Relaxed surfaces of CuP2O6 (P2/c)

Miller indices refer to the conventional cell with roughly a = 5.3 Å, b = 9.5 Å, c = 9.6 Å, beta = 116.8°. A slab's termination, or an adsorbate's site, needn't be the most stable one. Unless it was free, the lattice is the bulk crystal's, which may come from another functional.

A (100) slab (8 Cu, 48 O and 16 P atoms), relaxed in r2SCAN+rVV10:
72
Lattice="9.4637 0 0 0 9.5695 0 0 0 21.689" pbc="T T F"
Cu 7.091 2.397 7.155
Cu 2.372 7.181 7.155
O 6.602 0.521 7.307
O 8.958 1.907 7.264
O 5.229 2.918 7.263
O 7.598 4.274 7.289
O 2.861 5.306 7.307
O 0.506 6.692 7.264
O 4.235 7.703 7.263
O 1.865 9.059 7.289
O 3.463 1.287 7.891
O 1.231 3.545 7.946
O 6.001 6.071 7.891
O 8.233 8.33 7.946
P 2.352 0.3 8.445
P 4.46 2.404 8.443
P 7.112 5.085 8.445
P 5.004 7.188 8.443
P 0.241 2.413 8.462
P 2.36 4.529 8.488
P 9.222 7.198 8.462
P 7.103 9.314 8.488
O 1.23 1.28 8.988
O 3.479 3.523 9.002
O 8.234 6.064 8.988
O 5.984 8.308 9.002
O 5.22 1.879 9.616
O 8.929 2.894 9.644
O 4.244 6.664 9.616
O 0.535 7.679 9.644
O 7.593 0.498 9.687
O 6.619 4.345 9.665
O 1.87 5.283 9.687
O 2.845 9.13 9.665
Cu 7.076 2.372 9.897
Cu 2.388 7.157 9.897
Cu 2.388 0.132 11.791
Cu 7.076 4.916 11.791
O 1.871 2.006 12.002
O 6.619 2.944 12.023
O 8.929 4.395 12.045
O 7.593 6.79 12.002
O 2.845 7.728 12.023
O 0.535 9.179 12.045
O 4.244 0.625 12.073
O 5.22 5.409 12.073
O 8.233 1.224 12.701
O 3.479 3.766 12.688
O 1.231 6.008 12.701
O 5.985 8.551 12.688
P 5.004 0.1 13.246
P 9.222 0.091 13.227
P 7.112 2.204 13.244
P 2.36 2.759 13.201
P 0.241 4.875 13.227
P 4.46 4.885 13.246
P 2.352 6.989 13.244
P 7.103 7.544 13.201
O 1.23 3.743 13.743
O 8.233 8.528 13.743
O 6 1.218 13.798
O 3.464 6.003 13.798
O 0.506 0.597 14.425
O 2.862 1.983 14.382
O 7.598 3.015 14.4
O 5.228 4.37 14.426
O 8.958 5.382 14.425
O 6.602 6.767 14.382
O 1.865 7.799 14.4
O 4.235 9.155 14.426
Cu 2.372 0.107 14.533
Cu 7.091 4.892 14.533

A (100) slab with H2O added as an adsorbate (8 Cu, 2 H, 49 O and 16 P atoms), relaxed in r2SCAN+rVV10 with the first 36 atoms held:
75
Lattice="9.4637 0 0 0 9.5695 0 0 0 21.689" pbc="T T F"
Cu 7.091 2.397 5.905
Cu 2.372 7.181 5.905
O 8.958 1.907 6.014
O 5.229 2.918 6.013
O 7.598 4.274 6.039
O 0.506 6.692 6.014
O 4.235 7.703 6.013
O 1.865 9.059 6.039
O 6.602 0.521 6.057
O 2.861 5.306 6.057
O 3.463 1.287 6.641
O 6.001 6.071 6.641
O 1.231 3.545 6.696
O 8.233 8.33 6.696
P 2.352 0.3 7.195
P 0.241 2.413 7.212
P 4.46 2.404 7.193
P 2.36 4.529 7.238
P 7.112 5.085 7.195
P 5.004 7.188 7.193
P 9.222 7.198 7.212
P 7.103 9.314 7.238
O 1.23 1.28 7.738
O 8.234 6.064 7.738
O 3.479 3.523 7.752
O 5.984 8.308 7.752
O 7.593 0.498 8.437
O 5.22 1.879 8.366
O 8.929 2.894 8.394
O 6.619 4.345 8.415
O 1.87 5.283 8.437
O 4.244 6.664 8.366
O 0.535 7.679 8.394
O 2.845 9.13 8.415
Cu 7.076 2.372 8.647
Cu 2.388 7.157 8.647
Cu 7.075 4.913 10.535
Cu 2.389 0.126 10.563
O 4.246 0.617 10.825
O 1.875 2.002 10.751
O 6.612 2.941 10.772
O 8.925 4.381 10.79
O 5.223 5.415 10.819
O 7.604 6.784 10.754
O 2.843 7.726 10.774
O 0.536 9.177 10.799
O 8.233 1.223 11.443
O 3.48 3.77 11.425
O 1.233 5.993 11.429
O 5.994 8.548 11.426
P 2.369 2.755 11.948
P 7.11 7.544 11.948
P 5.008 0.09 11.994
P 9.226 0.095 11.98
P 7.112 2.2 11.988
P 0.245 4.865 11.966
P 4.459 4.885 11.987
P 2.342 6.981 11.987
O 6.005 1.211 12.548
O 1.233 3.738 12.489
O 3.46 5.999 12.546
O 8.235 8.529 12.496
O 2.879 1.993 13.129
O 7.596 3.013 13.146
O 6.607 6.769 13.131
O 1.843 7.776 13.146
O 0.495 0.608 13.18
O 5.228 4.374 13.17
O 8.963 5.378 13.165
O 4.254 9.139 13.178
Cu 7.094 4.891 13.264
Cu 2.369 0.12 13.378
O 2.544 9.276 15.535
H 2.087 8.433 15.631
H 3.479 9.063 15.634

A (100) slab (8 Cu, 48 O and 16 P atoms), relaxed in HSE06+D4 with the first 36 atoms held:
72
Lattice="9.4637 0 0 0 9.5695 0 0 0 21.689" pbc="T T F"
Cu 7.091 2.397 5.905
Cu 2.372 7.181 5.905
O 8.958 1.907 6.014
O 5.229 2.918 6.013
O 7.598 4.274 6.039
O 0.506 6.692 6.014
O 4.235 7.703 6.013
O 1.865 9.059 6.039
O 6.602 0.521 6.057
O 2.861 5.306 6.057
O 3.463 1.287 6.641
O 6.001 6.071 6.641
O 1.231 3.545 6.696
O 8.233 8.33 6.696
P 2.352 0.3 7.195
P 0.241 2.413 7.212
P 4.46 2.404 7.193
P 2.36 4.529 7.238
P 7.112 5.085 7.195
P 5.004 7.188 7.193
P 9.222 7.198 7.212
P 7.103 9.314 7.238
O 1.23 1.28 7.738
O 8.234 6.064 7.738
O 3.479 3.523 7.752
O 5.984 8.308 7.752
O 7.593 0.498 8.437
O 5.22 1.879 8.366
O 8.929 2.894 8.394
O 6.619 4.345 8.415
O 1.87 5.283 8.437
O 4.244 6.664 8.366
O 0.535 7.679 8.394
O 2.845 9.13 8.415
Cu 7.076 2.372 8.647
Cu 2.388 7.157 8.647
Cu 2.386 0.154 10.517
Cu 7.078 4.939 10.517
O 4.241 0.615 10.841
O 1.889 2.024 10.771
O 6.645 2.95 10.78
O 8.927 4.428 10.819
O 5.223 5.4 10.841
O 7.574 6.809 10.771
O 2.819 7.735 10.78
O 0.537 9.212 10.819
O 8.241 1.239 11.49
O 3.482 3.777 11.473
O 1.223 6.024 11.49
O 5.981 8.562 11.473
P 5.005 0.114 12.013
P 9.223 0.103 12.001
P 7.114 2.216 12.005
P 2.361 2.776 11.97
P 0.241 4.887 12.001
P 4.459 4.899 12.013
P 2.35 7 12.005
P 7.103 7.561 11.97
O 5.997 1.236 12.542
O 1.229 3.754 12.496
O 3.467 6.021 12.542
O 8.235 8.539 12.496
O 0.503 0.588 13.203
O 2.843 2 13.152
O 7.574 3.029 13.163
O 5.223 4.408 13.2
O 8.96 5.373 13.203
O 6.621 6.785 13.152
O 1.889 7.814 13.163
O 4.241 9.192 13.2
Cu 2.374 0.124 13.345
Cu 7.089 4.909 13.345

A (100) slab with H2O added as an adsorbate (8 Cu, 2 H, 49 O and 16 P atoms), relaxed in HSE06+D4 with the first 36 atoms held:
75
Lattice="9.4637 0 0 0 9.5695 0 0 0 21.689" pbc="T T F"
Cu 7.091 2.397 5.905
Cu 2.372 7.181 5.905
O 8.958 1.907 6.014
O 5.229 2.918 6.013
O 7.598 4.274 6.039
O 0.506 6.692 6.014
O 4.235 7.703 6.013
O 1.865 9.059 6.039
O 6.602 0.521 6.057
O 2.861 5.306 6.057
O 3.463 1.287 6.641
O 6.001 6.071 6.641
O 1.231 3.545 6.696
O 8.233 8.33 6.696
P 2.352 0.3 7.195
P 0.241 2.413 7.212
P 4.46 2.404 7.193
P 2.36 4.529 7.238
P 7.112 5.085 7.195
P 5.004 7.188 7.193
P 9.222 7.198 7.212
P 7.103 9.314 7.238
O 1.23 1.28 7.738
O 8.234 6.064 7.738
O 3.479 3.523 7.752
O 5.984 8.308 7.752
O 7.593 0.498 8.437
O 5.22 1.879 8.366
O 8.929 2.894 8.394
O 6.619 4.345 8.415
O 1.87 5.283 8.437
O 4.244 6.664 8.366
O 0.535 7.679 8.394
O 2.845 9.13 8.415
Cu 7.076 2.372 8.647
Cu 2.388 7.157 8.647
Cu 2.389 0.154 10.543
Cu 7.079 4.943 10.514
O 1.896 2.028 10.773
O 6.639 2.954 10.784
O 8.924 4.421 10.819
O 5.228 5.414 10.845
O 7.586 6.809 10.787
O 2.818 7.74 10.781
O 0.538 9.219 10.832
O 4.243 0.613 10.858
O 8.241 1.246 11.489
O 3.485 3.789 11.466
O 1.227 6.016 11.471
O 5.991 8.565 11.476
P 5.011 0.112 12.026
P 9.227 0.116 12.012
P 7.114 2.22 12.006
P 2.37 2.78 11.97
P 0.246 4.886 11.994
P 4.458 4.908 12.012
P 2.341 7.002 12.001
P 7.112 7.568 11.98
O 1.232 3.757 12.496
O 3.464 6.028 12.543
O 8.238 8.55 12.51
O 6.004 1.238 12.552
O 0.494 0.609 13.216
O 2.862 2.018 13.153
O 7.574 3.036 13.165
O 5.222 4.421 13.202
O 8.968 5.377 13.197
O 6.629 6.795 13.166
O 1.867 7.802 13.159
O 4.262 9.185 13.217
Cu 7.094 4.914 13.332
Cu 2.369 0.146 13.451
O 2.614 9.282 15.604
H 3.552 9.076 15.657
H 2.163 8.446 15.751
